Relaxed structures: amorphous SiO2/HfO2 with an oxide layer of 50% Ag and 50% W

Each slab has the added oxide between SiO2 below and HfO2 above. Learned potentials melted, quenched and relaxed it. DFT then relaxed only its middle, for up to 12 steps.

A slab (Ag4Hf24O110Si24W4), relaxed in r2SCAN:
166
Lattice="10.5 0 0 0 10.5 0 0 0 30" pbc="T T F"
O 6.724 8.22 5.234
O 9.567 7.525 5.255
O 1.742 6.793 5.711
O 4.538 7.1 5.755
Si 8.147 7.855 6.024
Si 0.199 6.823 6.234
Si 5.357 8.448 6.173
O 7.968 3.675 6.404
O 10.166 5.298 6.483
Si 3.17 6.574 6.484
O 4.016 9.436 6.514
O 6.979 1.038 6.696
O 5.403 3.307 6.684
O 3.407 5.007 6.735
O 8.493 9.266 6.806
O 7.877 6.436 6.868
Si 6.842 2.643 7.032
Si 8.683 5.002 7.09
O 6.141 8.973 7.53
Si 7.304 10.127 7.517
O 0.11 7.643 7.636
Si 4.506 4.257 7.651
O 3.148 7.397 7.888
Si 3.329 9.028 7.963
O 1.824 9.548 8.213
O 6.963 2.756 8.642
O 5.345 5.358 8.564
O 3.683 3.305 8.662
O 8.854 4.557 8.663
Si 0.592 8.653 8.8
O 7.638 0.006 9.044
O 9.391 1.949 9.289
O 4.172 9.455 9.279
O 10.077 9.801 9.283
Si 8.203 3.279 9.645
Si 8.976 0.282 9.87
O 1.49 3.502 9.94
Si 3.119 3.488 10.127
O 0.903 7.816 10.139
Si 5.054 5.787 10.16
Si 0.168 2.676 10.367
O 5.049 7.399 10.437
O 3.674 4.967 10.594
Si 4.261 8.796 10.739
O 9.544 3.717 10.856
O 3.674 2.221 10.953
O 7.319 2.774 10.973
O 6.215 5.349 11.214
O 0.758 1.506 11.262
O 8.801 0.19 11.402
O 2.976 8.304 11.551
O 4.798 10.121 11.567
Si 1.36 8.171 11.671
Ag 10.283 5.454 11.803
Si 4.206 1.112 12.029
O 0.872 9.608 12.206
Ag 7.172 9.801 12.403
Si 7.003 2.518 12.535
Si 1.2 0.631 12.569
O 0.873 7.01 12.647
O 5.527 1.792 12.683
O 2.812 0.83 12.855
Si 6.158 5.297 12.862
Ag 2.676 5.979 13.237
O 6.888 3.927 13.304
O 8.169 1.781 13.375
O 4.674 5.322 13.434
O 7.104 6.446 13.549
O 0.295 1.139 13.796
Si 9.33 1.428 14.436
O 6.356 10.34 14.405
O 1.296 4.086 14.521
O 9.13 5.436 14.976
Si 7.814 6.413 15.021
O 2.474 8.033 15.135
Ag 4.169 4.21 15.17
O 8.854 0.142 15.296
O 8.331 7.956 15.252
O 9.56 2.768 15.365
W 0.02 4.361 15.64
W 7.297 9.513 15.604
O 5.839 8.327 15.859
O 6.837 5.9 16.22
O 0.843 6.146 16.175
W 2.053 7.407 16.659
O 3.457 6.003 17.058
Hf 5.342 6.948 17.115
O 3.87 3.466 17.172
O 0.473 3.949 17.34
O 7.165 10.052 17.324
O 0.912 8.592 17.472
O 4.232 0.865 17.624
O 3.621 8.348 17.612
Si 4.813 2.327 17.834
O 6.386 2.763 17.773
O 6.199 7.762 18.715
O 1.701 0.531 18.844
Hf 3.432 4.666 18.79
O 5.456 5.363 18.849
Hf 3.568 9.855 18.877
O 8.991 3.097 18.995
O 8.886 5.633 19.041
O 9.002 8.128 18.995
O 9.041 0.217 19.073
Hf 7.229 4.047 19.116
O 1.761 5.934 19.069
Hf 7.364 9.438 19.247
Hf 0.207 9.45 19.211
Hf 0.185 4.23 19.371
O 4.571 2.759 19.483
O 2.062 3.369 19.528
O 5.498 10.223 19.489
O 2.009 8.896 19.878
Hf 1.786 1.585 20.511
Hf 8.945 1.626 20.504
Hf 5.588 6.749 20.463
W 8.976 6.848 20.454
O 4.08 8.014 20.473
Hf 5.522 1.353 20.619
O 7.089 2.705 20.587
Hf 2.216 7.105 20.634
O 0.108 2.762 20.83
O 0.038 7.862 20.77
O 3.593 0.567 20.948
O 7.286 5.409 20.929
O 3.744 5.5 20.874
O 7.437 7.894 20.883
O 0.201 0.235 21.005
O 7.324 0.218 21.018
O 10.399 5.461 21.015
O 5.455 1.39 22.648
O 8.949 1.396 22.649
O 1.952 6.638 22.644
O 5.447 6.641 22.646
O 8.948 6.644 22.643
O 1.944 1.389 22.651
O 1.95 4.109 22.84
O 5.448 4.111 22.836
O 8.949 4.116 22.844
O 1.947 9.361 22.841
O 5.448 9.363 22.845
O 8.948 9.366 22.84
Hf 0.2 5.228 23.126
Hf 3.699 5.227 23.127
Hf 7.198 5.23 23.126
Hf 0.198 10.481 23.133
Hf 3.698 10.475 23.131
Hf 7.198 10.482 23.133
Hf 1.948 2.642 24.234
Hf 5.449 2.644 24.231
Hf 8.948 2.643 24.235
Hf 1.947 7.889 24.23
Hf 5.447 7.89 24.232
Hf 8.947 7.894 24.228
O 0.196 1.348 24.609
O 3.7 1.347 24.601
O 7.202 1.349 24.609
O 0.2 6.597 24.598
O 3.698 6.595 24.602
O 7.197 6.598 24.601
O 0.199 3.791 24.658
O 3.699 3.789 24.657
O 7.196 3.792 24.655
O 0.196 9.039 24.657
O 3.695 9.037 24.66
O 7.198 9.039 24.658

A slab (Ag4Hf24O110Si24W4), relaxed in r2SCAN:
166
Lattice="10.5 0 0 0 10.5 0 0 0 30" pbc="T T F"
O 8.241 4.316 5.372
O 5.349 4.508 5.504
O 0.232 5.026 5.491
O 10.277 2.437 5.893
O 2.716 5.594 5.905
O 0.695 7.567 5.961
Si 9.689 3.949 6.077
O 0.072 10.287 6.139
Si 6.854 4.629 6.186
O 8.18 1.117 6.333
Si 1.188 6.043 6.308
O 2.595 9.152 6.32
Si 3.985 4.705 6.43
O 5.634 1.477 6.553
Si 0.996 9.025 6.628
Si 9.772 1.103 6.691
O 3.477 3.138 6.668
O 6.851 6.189 6.696
O 5.046 8.304 7.133
Si 7.044 1.832 7.248
O 6.988 3.467 7.338
Si 4.295 1.884 7.365
Si 3.743 9.258 7.469
Si 5.669 6.847 7.635
O 3.729 0.395 7.683
O 9.613 4.097 7.704
O 4.532 5.652 7.68
O 0.929 5.877 7.919
O 0.747 9.041 8.238
O 9.845 1.242 8.343
O 7.288 1.22 8.744
O 4.702 2.615 8.75
Si 10.188 5.199 8.743
O 3.22 8.6 8.862
O 8.946 6.193 9.027
O 6.398 7.083 9.06
Si 8.709 1.303 9.534
Si 1.741 8.769 9.476
Si 7.605 6.412 9.896
Ag 4.732 4.463 9.98
O 0.277 4.662 10.144
O 8.667 2.753 10.247
O 7.076 4.914 10.273
O 1.489 7.426 10.323
O 1.691 10.037 10.471
Ag 4.068 1.695 10.619
O 8.895 0.21 10.709
Si 7.834 3.766 11.173
O 7.844 7.321 11.164
Si 0.021 4.77 11.756
O 6.594 3.12 11.948
Si 1.743 7.119 11.896
O 8.957 4.508 12.059
O 3.15 6.319 12.14
Si 1.647 10.073 12.096
Si 9.175 0.018 12.336
O 0.465 6.23 12.321
O 2.945 0.467 12.498
O 0.963 3.697 12.484
O 0.277 0.232 12.567
Si 7.786 7.754 12.734
O 1.802 8.551 12.663
O 8.827 9 12.765
O 4.393 2.443 13.002
O 8.385 1.067 13.241
Si 5.735 3.332 13.329
O 5.233 4.944 13.297
O 6.301 8.13 13.279
Si 3.8 5.774 13.564
O 8.021 6.504 13.718
Si 3.363 1.438 13.78
Si 1.503 3.707 14.032
O 2.035 2.199 14.234
O 2.717 4.77 14.164
Ag 5.286 9.701 14.182
O 4.237 6.985 14.519
O 6.575 2.845 14.556
Hf 6.375 6.588 14.915
O 3.919 0.603 15.014
O 0.397 4.044 15.099
Hf 8.036 1.465 15.183
Ag 3.064 8.477 15.685
O 9.513 0.371 15.916
O 5.412 5.223 16.047
O 6.741 0.194 16.068
O 4 2.94 16.088
O 9.818 7.952 16.062
O 8.824 3.029 16.152
O 7.965 5.88 16.215
O 6.839 8.058 16.299
O 1.958 10.133 16.589
W 10.416 3.458 16.928
Hf 3.189 1.316 17.016
O 1.25 2.267 16.967
W 8.508 7.328 17.065
Hf 0.094 9.714 17.081
W 4.712 4.139 17.349
O 0.36 5.141 17.496
W 6.399 9.775 17.658
O 4.847 0.411 17.816
O 8.259 9.102 17.96
O 6.133 3.555 18.086
O 3.876 5.498 18.305
O 0.695 7.998 18.268
O 5.303 8.528 18.288
O 3.542 2.749 18.474
O 9.743 2.987 18.57
O 8.92 6.613 18.729
O 10.381 10.306 18.999
O 6.818 0.106 19.282
O 2.825 10.116 19.298
Hf 0.543 5.994 19.365
O 1.486 4.342 19.922
O 6.156 6.098 19.889
Hf 1.296 8.994 19.884
Hf 4.627 10.161 20.003
Hf 4.184 6.455 20.105
O 2.096 7.093 20.074
Hf 8.683 9.996 20.303
Hf 3.088 2.99 20.431
O 1.467 1.876 20.547
Hf 10.375 2.975 20.452
Hf 7.853 6.587 20.55
O 7.454 8.442 20.603
O 9.656 5.088 20.759
O 4.41 1.411 20.9
O 4.483 8.373 20.891
O 10.037 8.469 20.89
O 9.344 1.309 20.962
O 4.138 4.712 20.97
O 3.089 3.101 22.584
O 8.338 3.094 22.584
O 3.087 6.596 22.583
O 8.337 6.598 22.583
O 3.087 10.094 22.582
O 8.337 10.097 22.584
O 0.368 3.095 22.78
O 5.616 3.096 22.781
O 0.366 6.591 22.78
O 5.616 6.597 22.779
O 0.364 10.094 22.78
O 5.617 10.097 22.78
Hf 4.505 1.345 23.064
Hf 9.753 1.346 23.066
Hf 4.503 4.846 23.067
Hf 9.753 4.843 23.067
Hf 4.503 8.347 23.066
Hf 9.752 8.343 23.066
Hf 1.84 3.095 24.17
Hf 7.09 3.095 24.17
Hf 1.84 6.593 24.17
Hf 7.089 6.596 24.169
Hf 1.839 10.093 24.167
Hf 7.091 10.095 24.171
O 3.137 1.347 24.535
O 8.387 1.348 24.541
O 3.136 4.848 24.542
O 8.384 4.846 24.538
O 3.137 8.345 24.54
O 8.388 8.346 24.542
O 0.695 1.345 24.593
O 5.945 1.345 24.595
O 0.693 4.843 24.596
O 5.943 4.847 24.594
O 0.696 8.343 24.59
O 5.946 8.348 24.593

A slab (Ag4Hf24O110Si24W4), relaxed in r2SCAN:
166
Lattice="10.5 0 0 0 10.5 0 0 0 30" pbc="T T F"
O 6.974 1.133 5.44
O 4.211 0.313 5.621
O 9.504 0.503 5.63
O 8.792 3.213 5.63
O 1.548 0.157 5.664
Si 8.408 1.641 6.029
O 10.424 8.464 6.158
Si 5.689 0.572 6.291
Si 2.854 0.858 6.336
O 9.564 5.928 6.278
Si 0.152 10.073 6.323
O 3.076 2.492 6.411
Si 8.686 4.574 6.575
O 7.142 5.053 6.557
O 6.045 9.573 6.785
Si 9.586 7.378 7.055
O 4.683 4.481 7.173
O 8.088 7.968 7.154
O 5.433 1.809 7.327
Si 4.251 2.934 7.473
Si 5.97 5.375 7.62
O 8.391 1.663 7.663
O 5.741 6.997 7.699
Si 6.633 8.383 7.698
O 2.651 0.529 7.947
O 0.504 2.255 8.002
O 0.215 10.229 7.959
O 9.149 4.119 8.069
Si 9.465 2.589 8.465
Ag 1.652 4.124 8.533
Si 1.196 0.878 8.58
O 10.138 7.206 8.588
O 3.826 2.789 9.012
O 6.43 4.784 9.056
O 6.766 9.087 9.14
O 1.961 6.057 9.229
Si 0.619 6.726 9.779
O 9.297 2.099 9.969
O 1.196 1.204 10.178
Si 4.208 2.569 10.636
Si 6.551 4.362 10.604
O 5.797 2.96 10.696
O 10.203 5.774 10.723
O 1.088 7.988 10.704
Si 7.225 9.094 10.682
O 8.751 9.553 10.942
Ag 3.264 5.618 11.021
Si 10.473 1.899 11.086
O 8.084 4.301 11.057
O 4.22 1.06 11.273
O 7.078 7.587 11.256
O 3.214 3.436 11.514
O 5.712 5.43 11.511
O 6.269 10.081 11.469
O 0.04 3.397 11.718
Si 9.525 4.696 11.693
O 10.135 0.847 12.228
Si 6.105 6.811 12.269
Si 1.201 8.067 12.311
Si 5.312 0.495 12.361
Si 9.356 9.927 12.417
O 4.735 7.592 12.562
O 2.499 8.868 12.791
O 1.295 6.547 12.928
O 10.408 8.794 12.891
O 6.1 1.679 13.107
O 9.23 5.334 13.164
O 4.623 10.072 13.512
Ag 3.414 2.7 13.649
Si 3.91 8.616 13.553
O 8.288 10.018 13.581
O 6.871 6.509 13.66
O 7.164 3.959 13.864
O 3.439 5.072 14.156
Si 7.937 5.336 14.176
Si 6.669 2.503 14.405
W 1.761 5.487 14.404
O 0.902 4.007 14.468
O 3.726 7.929 14.988
O 7.864 1.793 15.152
O 0.122 0.713 15.297
O 5.38 2.795 15.335
Ag 5.247 6.024 15.407
Hf 8.62 10.45 15.509
O 8.172 5.715 15.71
O 2.745 2.167 15.92
O 1.522 6.358 15.968
O 8.986 8.573 16.096
W 1.577 0.861 16.302
O 2.417 9.801 16.284
O 6.726 10.115 16.337
Hf 2.609 7.829 16.867
O 4.089 4.957 17.01
Hf 4.529 2.992 17.098
Hf 8.244 7.138 17.185
O 8.731 0.563 17.668
O 5.019 0.966 17.651
O 1.077 1.042 17.968
W 6.915 0.071 18.073
O 4.072 7.586 18.113
O 5.942 3.798 18.339
O 9.63 6.663 18.358
O 1.482 8.034 18.457
O 6.649 6.679 18.578
O 7.725 8.91 18.556
Hf 4.909 5.644 18.745
O 9.934 3.133 18.806
O 3.298 2.651 18.865
O 6.987 1.587 19.092
Hf 10.06 1.027 19.409
Hf 4.144 0.749 19.452
O 2.992 5.643 19.49
O 5.745 9.867 19.544
Hf 10.193 7.785 19.905
O 10.057 9.706 19.881
O 2.938 9.833 19.862
Hf 2.962 7.863 19.997
Hf 6.574 3.197 20.245
Hf 6.651 8.066 20.152
Hf 2.911 3.903 20.41
W 9.903 3.667 20.492
O 4.942 4.445 20.505
O 8.283 4.495 20.531
O 0.921 4.62 20.623
O 4.882 7.211 20.648
O 0.944 2.001 20.663
O 4.97 1.862 20.841
O 8.71 1.967 20.772
O 8.379 7.319 20.781
O 1.304 7.195 20.865
O 3.081 3.126 22.423
O 6.593 3.123 22.426
O 10.089 3.125 22.426
O 3.085 8.373 22.418
O 6.593 8.373 22.42
O 10.088 8.374 22.419
O 3.083 0.597 22.618
O 6.589 0.596 22.616
O 10.086 0.597 22.621
O 3.087 5.845 22.619
O 6.585 5.844 22.615
O 10.085 5.844 22.619
Hf 1.335 1.712 22.91
Hf 4.836 1.71 22.902
Hf 8.338 1.714 22.908
Hf 1.335 6.96 22.901
Hf 4.837 6.96 22.903
Hf 8.336 6.962 22.901
Hf 3.084 4.374 24.01
Hf 6.586 4.376 24.009
Hf 10.085 4.375 24.012
Hf 3.085 9.621 24.005
Hf 6.588 9.625 24.005
Hf 10.085 9.622 24.006
O 1.335 0.268 24.436
O 4.837 0.269 24.428
O 8.335 0.271 24.435
O 1.337 3.078 24.386
O 4.833 3.079 24.374
O 8.341 3.079 24.385
O 1.334 5.521 24.433
O 4.837 5.522 24.436
O 8.332 5.523 24.433
O 1.338 8.325 24.375
O 4.837 8.328 24.374
O 8.339 8.328 24.376

A slab (Ag4Hf24O110Si24W4), relaxed in r2SCAN:
166
Lattice="10.5 0 0 0 10.5 0 0 0 30" pbc="T T F"
O 3.003 5.303 5.397
O 2.218 7.992 5.43
O 0.328 6.162 5.63
O 0.389 10.054 5.667
Si 1.937 6.441 5.935
O 3.007 0.001 5.96
O 3.948 2.685 5.951
O 8.006 0.011 6.088
Si 4.059 4.326 6.243
O 5.602 4.932 6.177
O 9.13 8.247 6.156
Si 1.809 9.397 6.192
O 8.254 5.712 6.394
Si 9.542 6.713 6.508
Si 9.46 9.825 6.451
Si 3.913 1.186 6.669
O 5.473 0.71 6.825
Si 6.841 5.403 7.174
Si 6.946 0.243 7.331
O 2.064 6.485 7.56
O 3.537 4.511 7.723
O 1.465 8.93 7.755
O 9.767 10.467 7.941
O 6.519 6.773 7.998
O 10.076 6.903 8.034
O 3.166 1.264 8.115
O 7.048 4.171 8.23
O 6.835 9.361 8.201
O 7.665 1.368 8.282
Si 1.074 7.456 8.395
Si 9.141 1.09 8.957
Si 6.793 7.977 9.056
O 10.055 2.446 9.193
Si 3.494 4.336 9.317
O 2.221 3.337 9.532
Si 3.131 0.602 9.566
O 3.567 9.536 9.636
O 4.977 3.904 9.801
Si 6.588 4.024 9.779
Si 0.669 3.297 10.048
O 1.023 7.391 10
O 0.182 4.835 10.07
O 8.015 7.744 10.076
O 5.556 8.021 10.117
O 3.237 5.671 10.189
O 1.702 0.675 10.324
O 9.022 0.401 10.416
O 4.241 1.401 10.446
O 7.269 5.319 10.449
O 7.116 2.783 10.678
Si 4.357 8.789 10.837
Si 0.433 6.178 10.94
Si 7.958 6.557 11.195
O 0.802 2.733 11.575
O 9.513 6.463 11.655
O 3.497 7.743 11.715
Si 1.412 1.247 11.838
Si 3.121 6.135 11.754
Si 9.124 0.279 12.039
Si 4.389 1.038 12.012
O 4.778 9.918 11.99
O 1.529 6.028 12.11
Si 7.058 2.542 12.294
O 0.212 0.403 12.505
O 2.863 1.187 12.633
O 7.104 6.612 12.583
O 8.584 9.378 12.565
O 8.234 1.505 12.666
O 5.587 1.88 12.673
O 3.999 5.35 12.805
O 7.285 3.939 13.063
Si 7.15 5.416 13.755
Ag 6.861 8.965 13.752
Ag 9.602 7.958 13.885
Ag 3.649 8.742 14.014
O 5.803 5.425 14.621
O 8.485 5.809 14.595
O 2.882 3.831 14.766
W 3.878 5.27 14.856
O 2.842 6.681 14.855
O 5.557 8.129 15.261
O 1.97 9.488 15.271
O 5.34 2.623 15.866
O 10.372 7.487 15.99
Ag 2.659 2.544 16.549
W 0.912 8.896 16.511
O 7.582 4.308 16.59
Hf 8.966 5.846 16.566
O 4.151 5.227 16.71
O 7.392 7.062 17.037
W 5.997 8.261 16.963
O 7.127 9.654 17.026
O 10.413 10.279 16.956
O 7.714 1.671 17.13
W 6.5 2.981 17.09
O 10.435 4.594 17.068
O 4.479 9.358 17.408
O 1.688 8.803 18.167
O 5.271 7.041 18.438
O 2.455 3.803 18.533
O 5.713 3.945 18.52
O 5.748 1.464 18.643
O 9.657 6.493 18.571
Hf 7.678 0.27 18.684
Hf 4.056 5.21 18.732
O 2.329 6.372 18.697
O 2.379 0.957 18.78
Hf 0.737 5.11 18.761
O 9.482 1.356 18.873
Hf 4.26 10.489 19.021
O 9.057 9.34 19.217
Hf 0.457 10.45 19.157
O 6.209 9.518 19.53
Hf 2.401 2.539 20.206
O 0.469 3.669 20.152
Hf 9.415 7.621 20.197
Hf 2.267 7.698 20.239
O 3.82 8.981 20.249
Hf 5.863 2.744 20.313
O 7.652 3.724 20.258
Hf 5.698 7.765 20.288
Hf 9.243 2.617 20.387
O 4.09 3.781 20.417
O 0.671 8.937 20.493
O 7.555 1.185 20.688
O 4.124 1.26 20.74
O 0.604 6.377 20.714
O 4.087 6.438 20.685
O 7.544 6.932 20.657
O 0.679 1.194 20.777
O 2.335 2.373 22.398
O 5.832 2.373 22.395
O 9.333 2.375 22.395
O 2.335 7.62 22.382
O 5.838 7.624 22.381
O 9.342 7.621 22.379
O 2.338 5.091 22.581
O 5.837 5.094 22.574
O 9.337 5.093 22.579
O 2.336 10.345 22.586
O 5.835 10.347 22.59
O 9.338 10.347 22.583
Hf 0.587 0.962 22.877
Hf 4.086 0.962 22.882
Hf 7.587 0.962 22.879
Hf 0.588 6.208 22.862
Hf 4.087 6.21 22.86
Hf 7.587 6.211 22.86
Hf 2.337 3.626 23.98
Hf 5.836 3.629 23.975
Hf 9.335 3.627 23.977
Hf 2.336 8.869 23.97
Hf 5.837 8.871 23.971
Hf 9.338 8.87 23.967
O 0.586 7.572 24.338
O 4.09 7.577 24.333
O 7.589 7.578 24.333
O 0.582 2.328 24.352
O 4.088 2.331 24.355
O 7.584 2.333 24.351
O 0.587 4.771 24.395
O 4.088 4.775 24.396
O 7.584 4.777 24.394
O 0.587 10.014 24.399
O 4.083 10.018 24.404
O 7.59 10.019 24.4

A slab (Ag4Hf24O110Si24W4), relaxed in r2SCAN:
166
Lattice="10.5 0 0 0 10.5 0 0 0 30" pbc="T T F"
O 2.867 2.865 5.519
O 5.545 3.432 5.486
O 0.218 3.483 5.481
O 0.972 0.906 5.618
O 7.656 1.917 5.555
O 0.403 8.743 5.675
O 8.999 10.304 5.674
O 10.279 6.094 5.792
O 8.203 4.44 5.89
Si 1.363 2.436 6.008
Si 7.058 3.302 6.103
Si 9.795 4.607 6.242
O 2.228 7.192 6.204
Si 0.024 10.211 6.196
Si 7.805 0.562 6.419
Si 4.264 2.882 6.365
Si 0.621 7.326 6.415
O 6.435 10.212 6.415
O 4.045 9.175 6.665
O 4.459 1.349 6.894
Si 3.308 7.849 7.213
Si 5.028 10.358 7.198
O 4.31 6.599 7.503
O 1.403 2.57 7.63
O 4.238 3.925 7.623
O 6.815 3.069 7.674
O 0.079 10.281 7.833
O 10.083 4.404 7.853
O 8.265 0.832 7.965
O 2.075 5.135 8.035
O 0.199 7.421 7.999
Si 3.682 5.298 8.256
Si 1.043 3.939 8.429
O 2.537 8.238 8.602
O 5.268 10.115 8.777
Si 9.358 0.05 8.886
Si 6.482 3.225 9.212
Si 1.136 7.773 9.277
O 8.653 9.133 9.279
O 6.581 4.794 9.589
O 5.078 2.566 9.714
O 3.944 5.586 9.832
O 1.222 3.585 9.972
O 7.602 2.467 10.114
O 9.839 0.891 10.188
O 1.252 6.467 10.249
O 0.662 8.903 10.346
Si 5.197 9.646 10.32
O 7.819 6.854 10.439
O 4.487 8.198 10.438
Si 7.985 8.463 10.595
O 6.675 9.356 10.914
Si 7.018 5.548 10.967
Si 4.353 6.678 10.982
O 4.492 0.382 11.13
Si 4.647 2.011 11.183
Si 1.726 3.372 11.491
O 3.251 2.761 11.596
Si 7.491 2.733 11.705
O 5.686 6.113 11.694
Si 10.092 1.186 11.773
Si 1.634 6.362 11.831
O 8.978 8.633 11.836
O 7.706 4.358 11.896
Si 0.069 8.832 11.89
O 0.676 2.32 12.1
O 3.184 6.724 12.083
O 5.953 2.349 12.164
O 1.494 4.798 12.258
O 8.638 1.769 12.383
O 0.209 10.349 12.465
O 0.77 7.529 12.592
O 7.983 6.522 13.648
Ag 7.696 0.55 14.398
O 6.701 8.856 14.504
O 9.388 8.938 14.547
Ag 7.24 4.806 14.83
W 8.197 7.703 14.947
O 9.36 1.508 15.705
O 3.867 9.827 15.662
O 10.399 4.071 15.775
O 5.217 4.612 15.782
O 1.62 7.644 15.909
O 9.42 6.712 15.993
O 2.6 5.159 16.113
O 4.363 7.356 16.329
Hf 5.767 9.197 16.256
Hf 0.649 5.869 16.371
O 1.232 10.29 16.477
O 7.145 7.669 16.645
W 2.493 9.077 16.565
O 6.814 0.285 16.682
Ag 9.505 9.812 16.747
W 9.445 2.876 16.779
O 7.864 3.796 16.786
W 4.24 5.634 16.793
O 0.313 2.705 18.071
O 0.538 5.504 18.25
O 5.701 5.704 18.225
O 2.968 8.898 18.282
O 8.476 2.085 18.442
O 5.698 9.142 18.355
Ag 1.862 0.726 18.537
O 3.176 2.541 18.536
O 3.26 5.444 18.488
O 5.941 2.249 18.611
O 8.368 9.214 18.601
O 8.258 5.749 18.741
Hf 6.962 0.462 18.775
Hf 7.109 7.467 18.809
Hf 7.011 3.974 18.871
Hf 1.854 3.968 18.976
O 0.237 7.586 19.921
O 0.188 0.441 19.974
Hf 4.437 2.186 20.065
Hf 9.683 2.18 20.125
Hf 9.779 5.858 20.069
Hf 4.221 9.182 20.075
O 5.522 0.362 20.181
Hf 4.406 5.828 20.163
O 5.632 7.455 20.193
Hf 9.68 9.222 20.176
O 0.308 3.972 20.328
O 5.523 4.071 20.259
O 8.212 0.547 20.537
O 8.226 3.803 20.487
O 3.106 0.405 20.56
O 2.999 4.03 20.624
O 3.143 7.458 20.604
O 8.277 7.504 20.568
O 4.186 2.217 22.209
O 9.437 2.218 22.211
O 4.189 5.719 22.212
O 9.439 5.718 22.212
O 4.188 9.217 22.212
O 9.438 9.217 22.211
O 1.659 2.216 22.406
O 6.91 2.215 22.405
O 1.659 5.714 22.407
O 6.91 5.714 22.407
O 1.66 9.213 22.407
O 6.91 9.214 22.407
Hf 2.773 0.464 22.694
Hf 8.024 0.465 22.694
Hf 2.773 3.964 22.695
Hf 8.025 3.964 22.695
Hf 2.775 7.464 22.696
Hf 8.024 7.465 22.695
Hf 0.188 2.213 23.795
Hf 5.437 2.213 23.795
Hf 0.188 5.713 23.797
Hf 5.438 5.713 23.797
Hf 0.188 9.211 23.797
Hf 5.438 9.212 23.795
O 1.333 0.463 24.217
O 4.141 0.468 24.168
O 6.583 0.463 24.218
O 9.392 0.467 24.168
O 1.334 3.963 24.221
O 4.142 3.967 24.167
O 6.584 3.963 24.219
O 9.392 3.967 24.169
O 1.333 7.461 24.22
O 4.141 7.467 24.17
O 6.582 7.462 24.219
O 9.391 7.468 24.171
